Relaxed structures: Fm-3m Al(111) on P6/mmm ZrB2(0001)

9 cells of Al(111) on 7 of ZrB2(0001), with [1-10] along [5-4-10]; the film is strained by −0.8% and −0.8% in the plane and +0.8% along its normal. The learned potential PET-MAD placed the film on the substrate, for up to three pairs of terminations. DFT then relaxed up to 6 Å on each side of the interface, with the rest of the substrate held and the rest of the film rigid, and the same atoms of each slab alone.

The interface (Al54B56Zr28), relaxed in r2SCAN+rVV10:
138
Lattice="-1.5823 8.2218 0 -6.3291 -5.4812 0 0 0 40.32" pbc="T T F"
B -6.327 -3.656 7.035
B -6.33 -1.83 7.035
B -3.165 -1.83 7.035
B -4.745 -0.916 7.035
B -1.58 -0.916 7.035
B -4.747 0.911 7.035
B -1.583 0.911 7.035
B -6.327 1.825 7.035
B -3.162 1.825 7.035
B -6.33 3.652 7.035
B -3.165 3.652 7.035
B -4.745 4.565 7.035
B -1.58 4.566 7.035
B -1.583 6.392 7.035
Zr -4.747 -2.743 8.67
Zr -6.33 -0.002 8.67
Zr -3.165 -0.002 8.67
Zr -4.747 2.739 8.67
Zr -1.583 2.739 8.67
Zr -3.165 5.479 8.67
Zr -1.583 8.22 8.67
B -6.329 -3.655 10.458
B -6.329 -1.828 10.457
B -3.165 -1.828 10.457
B -4.747 -0.915 10.458
B -1.582 -0.915 10.458
B -4.747 0.913 10.457
B -1.582 0.913 10.457
B -6.329 1.826 10.458
B -3.165 1.826 10.458
B -6.329 3.653 10.457
B -3.165 3.653 10.457
B -4.747 4.566 10.458
B -1.582 4.566 10.458
B -1.582 6.394 10.457
Zr -4.747 -2.741 12.222
Zr -6.329 0 12.222
Zr -3.165 0 12.222
Zr 0 0 12.222
Zr -4.747 2.741 12.222
Zr -1.582 2.741 12.222
Zr -3.165 5.481 12.222
B -6.329 -3.654 13.995
B -6.329 -1.827 13.995
B -3.165 -1.827 13.995
B -4.747 -0.914 13.995
B -1.582 -0.913 13.995
B -4.747 0.913 13.995
B -1.582 0.913 13.995
B -6.329 1.827 13.995
B -3.165 1.827 13.995
B -6.329 3.654 13.995
B -3.165 3.654 13.995
B -4.747 4.568 13.995
B -1.582 4.568 13.995
B -1.582 6.395 13.995
Zr -6.327 -5.479 15.765
Zr -4.748 -2.741 15.762
Zr -6.329 0.006 15.761
Zr -3.16 0.002 15.761
Zr -4.749 2.744 15.763
Zr -1.581 2.741 15.761
Zr -3.161 5.485 15.761
B -6.33 -1.825 17.534
B -3.159 -1.825 17.536
B -4.744 -0.91 17.519
B -1.572 -0.911 17.548
B -4.746 0.925 17.537
B -1.575 0.911 17.549
B -3.162 1.83 17.536
B -3.162 3.661 17.523
B -4.749 4.574 17.536
B -1.576 4.576 17.537
B -6.33 -3.657 17.551
B -6.33 1.839 17.556
B -6.335 3.657 17.556
B -1.575 6.405 17.552
Zr -3.176 -0.015 19.249
Zr -4.764 -2.704 19.253
Zr -6.282 -0.002 19.259
Zr -1.612 2.749 19.255
Zr -4.715 2.785 19.268
Zr -3.145 5.462 19.265
Zr -0.016 -0.008 19.364
Al -6.566 -2.68 21.72
Al -2.096 -1.49 21.718
Al -4.668 -0.869 21.666
Al -2.466 1.153 21.705
Al -3.087 3.727 21.682
Al -5.607 4.494 21.741
Al -1.208 5.622 21.74
Al -5.339 1.696 21.752
Al -6.227 -5.354 22.133
Al -3.601 -2.05 24.036
Al -6.248 -1.151 24.035
Al -4.144 0.696 24.029
Al -2.022 2.519 24.073
Al -4.654 3.433 24.065
Al -2.567 5.242 24.076
Al -5.696 -3.849 24.16
Al -1.536 -0.221 24.156
Al -6.775 1.569 24.156
Al -5.215 -2.4 26.395
Al -3.105 -0.573 26.395
Al -5.742 0.341 26.395
Al -0.995 1.254 26.395
Al -3.632 2.168 26.395
Al -6.269 3.081 26.395
Al -1.523 3.995 26.395
Al -4.16 4.908 26.395
Al -2.05 6.735 26.395
Al -6.797 -2.705 28.709
Al -4.687 -0.878 28.709
Al -7.324 0.036 28.709
Al -2.577 0.95 28.709
Al -5.215 1.863 28.709
Al -7.852 2.777 28.709
Al -3.105 3.69 28.709
Al -5.742 4.604 28.709
Al -3.632 6.431 28.709
Al -5.74 -3.925 31.018
Al -3.631 -2.098 31.018
Al -6.268 -1.185 31.018
Al -1.521 -0.271 31.018
Al -4.158 0.642 31.018
Al -6.795 1.556 31.018
Al -2.048 2.47 31.018
Al -4.686 3.383 31.018
Al -2.576 5.21 31.018
Al -5.218 -2.403 33.346
Al -3.109 -0.576 33.346
Al -5.746 0.338 33.346
Al -0.999 1.252 33.346
Al -3.636 2.165 33.346
Al -6.273 3.079 33.346
Al -1.526 3.992 33.346
Al -4.163 4.906 33.346
Al -2.054 6.733 33.346

The strained slab of Fm-3m Al(111) alone (Al54), relaxed in r2SCAN+rVV10:
54
Lattice="-1.5823 8.2218 0 -6.3291 -5.4812 0 0 0 25.6" pbc="T T F"
Al -6.21 -5.308 6.99
Al -4.1 -3.481 6.99
Al -6.737 -2.568 6.99
Al -1.991 -1.654 6.99
Al -4.628 -0.741 6.99
Al -7.265 0.173 6.99
Al -2.518 1.086 6.99
Al -5.155 2 6.99
Al -3.045 3.827 6.99
Al -5.689 -3.799 9.341
Al -3.579 -1.972 9.341
Al -6.216 -1.059 9.341
Al -1.47 -0.145 9.341
Al -4.107 0.768 9.341
Al -6.744 1.682 9.341
Al -1.997 2.595 9.341
Al -4.634 3.509 9.341
Al -2.525 5.336 9.341
Al -5.172 -2.299 11.643
Al -3.062 -0.472 11.643
Al -5.7 0.441 11.643
Al -0.953 1.355 11.643
Al -3.59 2.268 11.643
Al -6.227 3.182 11.643
Al -1.48 4.096 11.643
Al -4.117 5.009 11.643
Al -2.008 6.836 11.643
Al -6.227 -5.344 13.957
Al -4.117 -3.517 13.957
Al -6.754 -2.604 13.957
Al -2.008 -1.69 13.957
Al -4.645 -0.777 13.957
Al -7.282 0.137 13.957
Al -2.535 1.05 13.957
Al -5.172 1.964 13.957
Al -3.062 3.791 13.957
Al -5.698 -3.824 16.266
Al -3.588 -1.997 16.266
Al -6.226 -1.084 16.266
Al -1.479 -0.17 16.266
Al -4.116 0.743 16.266
Al -6.753 1.657 16.266
Al -2.006 2.57 16.266
Al -4.643 3.484 16.266
Al -2.534 5.311 16.266
Al -5.176 -2.302 18.594
Al -3.066 -0.475 18.594
Al -5.704 0.439 18.594
Al -0.957 1.353 18.594
Al -3.594 2.266 18.594
Al -6.231 3.179 18.594
Al -1.484 4.093 18.594
Al -4.121 5.007 18.594
Al -2.011 6.834 18.594

The interface (Al54B56Zr28), relaxed in r2SCAN+rVV10:
138
Lattice="-1.5823 8.2218 0 -6.3291 -5.4812 0 0 0 40.32" pbc="T T F"
Zr -4.75 -2.74 7.25
Zr -6.332 0 7.25
Zr -3.167 0 7.25
Zr -0.003 0 7.25
Zr -4.75 2.741 7.25
Zr -1.585 2.741 7.25
Zr -3.167 5.482 7.25
B -6.331 -3.657 8.954
B -6.331 -1.829 8.955
B -3.166 -1.829 8.955
B -4.749 -0.916 8.954
B -1.584 -0.916 8.954
B -4.748 0.912 8.955
B -1.584 0.912 8.955
B -6.331 1.824 8.954
B -3.167 1.824 8.954
B -6.331 3.652 8.955
B -3.166 3.652 8.955
B -4.749 4.565 8.954
B -1.584 4.565 8.954
B -1.584 6.393 8.955
Zr -4.748 -2.742 10.764
Zr -6.331 -0.001 10.764
Zr -3.166 -0.001 10.764
Zr -0.002 -0.001 10.764
Zr -4.748 2.74 10.764
Zr -1.584 2.74 10.764
Zr -3.166 5.48 10.764
B -6.329 -3.654 12.52
B -6.329 -1.827 12.52
B -3.165 -1.827 12.52
B -4.747 -0.914 12.52
B -1.582 -0.913 12.52
B -4.747 0.913 12.52
B -1.582 0.913 12.52
B -6.329 1.827 12.52
B -3.165 1.827 12.52
B -6.329 3.654 12.52
B -3.165 3.654 12.52
B -4.747 4.568 12.52
B -1.582 4.568 12.52
B -1.582 6.395 12.52
Zr -4.747 -2.741 14.293
Zr -6.329 0 14.293
Zr -3.165 0 14.293
Zr 0 0 14.293
Zr -4.747 2.741 14.293
Zr -1.582 2.741 14.293
Zr -3.165 5.481 14.293
B -6.331 -3.653 16.059
B -6.329 -1.825 16.058
B -3.17 -1.828 16.063
B -4.748 -0.914 16.059
B -1.583 -0.915 16.061
B -4.748 0.913 16.061
B -1.585 0.915 16.059
B -6.334 1.828 16.062
B -3.166 1.827 16.057
B -6.332 3.658 16.06
B -3.17 3.656 16.061
B -4.751 4.569 16.058
B -1.584 4.571 16.06
B -1.585 6.396 16.053
Zr -6.328 -5.476 17.825
Zr -4.752 -2.738 17.831
Zr -6.339 -0.002 17.823
Zr -3.169 0 17.823
Zr -4.75 2.74 17.821
Zr -1.588 2.743 17.812
Zr -3.172 5.488 17.827
B -3.165 1.831 19.502
B -1.59 6.401 19.494
B -6.357 -3.65 19.594
B -6.35 -1.804 19.613
B -3.164 -1.83 19.628
B -4.744 -0.901 19.598
B -1.567 -0.907 19.636
B -4.731 0.919 19.605
B -1.602 0.936 19.591
B -6.343 1.81 19.635
B -6.344 3.646 19.611
B -3.178 3.641 19.608
B -4.747 4.548 19.592
B -1.601 4.586 19.612
Al -4.818 -2.72 21.191
Al -5.322 0.063 21.643
Al -1.664 6.439 21.644
Al -2.703 -0.903 21.666
Al -0.645 0.983 21.665
Al -3.241 1.861 21.664
Al -5.91 2.787 21.689
Al -1.12 3.72 21.67
Al -3.768 4.551 21.675
Al -6.409 -3.014 23.871
Al -4.333 -1.216 23.854
Al -6.965 -0.281 23.924
Al -2.201 0.627 23.935
Al -4.852 1.54 23.941
Al -7.485 2.452 23.92
Al -2.741 3.38 23.937
Al -5.396 4.315 23.87
Al -3.264 6.116 23.915
Al -5.398 -4.299 26.211
Al -3.289 -2.472 26.211
Al -5.926 -1.558 26.211
Al -1.179 -0.645 26.211
Al -3.816 0.269 26.211
Al -6.453 1.182 26.211
Al -1.706 2.096 26.211
Al -4.343 3.009 26.211
Al -2.234 4.836 26.211
Al -4.871 -2.776 28.525
Al -2.761 -0.949 28.525
Al -5.398 -0.036 28.525
Al -0.651 0.878 28.525
Al -3.288 1.791 28.525
Al -5.926 2.705 28.525
Al -1.179 3.618 28.525
Al -3.816 4.532 28.525
Al -1.706 6.359 28.525
Al -6.452 -3.084 30.834
Al -4.342 -1.256 30.834
Al -6.979 -0.343 30.834
Al -2.232 0.571 30.834
Al -4.869 1.484 30.834
Al -7.506 2.398 30.834
Al -2.76 3.311 30.834
Al -5.397 4.225 30.834
Al -3.287 6.052 30.834
Al -5.402 -4.301 33.163
Al -3.292 -2.474 33.163
Al -5.929 -1.561 33.163
Al -1.183 -0.647 33.163
Al -3.82 0.266 33.163
Al -6.457 1.18 33.163
Al -1.71 2.093 33.163
Al -4.347 3.007 33.163
Al -2.237 4.834 33.163
